Relaxed surfaces of Te3La4Ge2Na2 (P-3m1)

Miller indices refer to the conventional cell with roughly a = 4.6 Å, c = 19.8 Å. A slab's termination, or an adsorbate's site, needn't be the most stable one. Unless it was free, the lattice is the bulk crystal's, which may come from another functional.

A (01-13) slab (8 Ge, 16 La, 8 Na and 12 Te atoms), relaxed in r2SCAN with the first 20 atoms held:
44
Lattice="4.6072 0 0 -2.3036 22.7345 0 0 0 27.9843" pbc="T T F"
Te 2.304 13.648 11.666
La 0 16.101 11.711
Ge 2.304 18.195 11.979
La 0 20.297 12.241
Te 0 0 12.296
La 2.304 2.438 12.351
Ge 0 4.539 12.614
La 2.304 6.634 12.881
Te 0 9.087 12.926
Na 2.304 10.88 13.38
Na 2.304 13.955 14.604
Te 0 15.748 15.058
La 2.304 18.201 15.103
Ge 0 20.296 15.371
La 2.304 22.397 15.634
Te 2.304 2.101 15.688
La 0 4.538 15.743
Ge 2.304 6.64 16.006
La 0 8.735 16.273
Te 2.304 11.188 16.318
Na 2.304 9.649 7.467
Te 0 11.556 8.019
La 2.304 14.076 8.479
Ge 0 16.076 8.71
Te 0 20.679 8.869
La 2.304 18.229 8.954
La 0 0.411 9.138
Te 2.304 6.897 9.267
Ge 2.304 2.392 9.35
La 0 4.525 9.567
Na 0 8.709 9.893
Na 0 11.826 11.015
Na 0 13.009 16.969
Na 0 16.126 18.091
La 0 20.31 18.417
Ge 2.304 22.443 18.634
Te 2.304 17.939 18.717
La 2.304 1.69 18.846
La 2.304 6.607 19.03
Te 0 4.156 19.115
Ge 0 8.76 19.274
La 2.304 10.759 19.505
Te 0 13.279 19.965
Na 2.304 15.186 20.517

A (0001) slab (2 Ge, 4 La, 2 Na and 3 Te atoms), relaxed in r2SCAN:
11
Lattice="4.6072 0 0 -2.3036 3.9899 0 0 0 32.9983" pbc="T T F"
Na 0 2.66 7.876
Te 2.304 1.33 9.101
La 0 0 11.169
Ge 0 2.66 12.808
La 2.304 1.33 14.453
Te 0 0 16.499
La 0 2.66 18.546
Ge 2.304 1.33 20.19
La 0 0 21.829
Te 0 2.66 23.898
Na 2.304 1.33 25.122

A (01-14) slab (8 Ge, 16 La, 8 Na and 12 Te atoms), relaxed in r2SCAN with the first 22 atoms held:
44
Lattice="4.6072 0 0 0 25.0658 0 0 0 26.0808" pbc="T T F"
Te 0 9.089 10.897
Na 2.304 10.927 11.104
La 2.304 2.423 11.226
Ge 0 4.541 11.202
La 2.304 6.652 11.184
Te 0 0 11.502
La 2.304 18.414 11.821
Ge 0 20.525 11.802
La 2.304 22.643 11.778
Na 2.304 14.139 11.901
Te 0 15.977 12.108
Te 2.304 11.629 13.973
Na 0 13.467 14.18
La 0 4.963 14.303
Ge 2.304 7.081 14.279
La 0 9.192 14.26
Te 2.304 2.54 14.579
La 0 0.118 14.854
La 0 20.954 14.897
Ge 2.304 23.066 14.879
Na 0 16.68 14.977
Te 2.304 18.518 15.184
Te 2.304 6.27 7.746
Na 0 8.019 8.028
La 0 4.031 8.197
Ge 2.304 1.889 8.275
La 0 24.994 8.325
Te 2.304 22.526 8.383
Na 0 11.659 8.722
La 0 20.161 8.806
Te 2.304 13.477 8.911
La 0 16.013 8.905
Ge 2.304 17.985 8.855
Ge 0 9.621 17.226
La 2.304 11.593 17.176
Te 0 14.13 17.17
La 2.304 7.445 17.275
Na 2.304 15.947 17.359
Te 0 5.08 17.698
Ge 0 0.652 17.806
La 2.304 2.612 17.756
La 2.304 23.575 17.883
Na 2.304 19.588 18.053
Te 0 21.336 18.335

A (01-12) slab (12 Ge, 24 La, 12 Na and 18 Te atoms), relaxed in r2SCAN with the first 24 atoms held:
66
Lattice="9.2143 0 0 0 20.9107 0 0 0 26.7039" pbc="T T F"
Te 2.304 1.523 11.508
Te 6.911 1.523 11.508
La 0 3.919 11.957
La 4.607 3.919 11.957
Na 2.304 13.396 12.361
Na 6.911 13.396 12.361
Ge 2.304 5.95 12.558
Ge 6.911 5.95 12.558
Te 0 15.092 13.1
Te 4.607 15.092 13.1
La 0 7.974 13.161
La 4.607 7.974 13.161
La 2.304 17.505 13.543
La 6.911 17.505 13.543
Te 2.304 10.387 13.604
Te 6.911 10.387 13.604
Ge 0 19.528 14.146
Ge 4.607 19.528 14.146
Na 0 12.083 14.342
Na 4.607 12.083 14.342
La 2.304 0.649 14.747
La 6.911 0.649 14.747
Te 0 3.045 15.196
Te 4.607 3.045 15.196
Te 0.016 0.389 7.867
Na 9.213 11.828 8.318
Na 4.609 11.853 8.323
La 2.16 2.635 8.492
La 7.058 2.616 8.496
Ge 4.619 4.388 8.972
Ge 9.208 4.544 9.027
Te 2.296 13.575 9.275
Te 6.919 13.579 9.273
La 2.322 6.53 9.625
La 6.888 6.53 9.574
Te 4.611 8.904 9.647
Te 9.209 8.877 9.655
La 0.001 15.98 10.025
La 4.607 15.967 10.033
Na 2.294 10.578 10.565
Na 6.92 10.586 10.567
Ge 2.328 17.902 10.582
Ge 6.889 17.902 10.585
La 0.002 20.012 10.887
La 4.608 19.944 11.16
La 6.91 5.534 15.544
La 2.302 5.467 15.816
Ge 4.629 7.576 16.119
Ge 9.19 7.576 16.122
Na 0.009 14.9 16.139
Na 4.598 14.893 16.137
La 2.302 9.498 16.679
La 6.911 9.512 16.671
Te 2.309 16.602 17.049
Te 6.907 16.574 17.057
La 4.63 18.948 17.13
La 9.195 18.949 17.079
Te 0.008 11.904 17.429
Te 4.599 11.9 17.431
Ge 2.31 0.024 17.677
Ge 6.899 0.18 17.732
La 0.144 1.932 18.212
La 4.46 1.952 18.208
Na 6.909 13.625 18.381
Na 2.305 13.65 18.386
Te 2.288 4.179 18.837
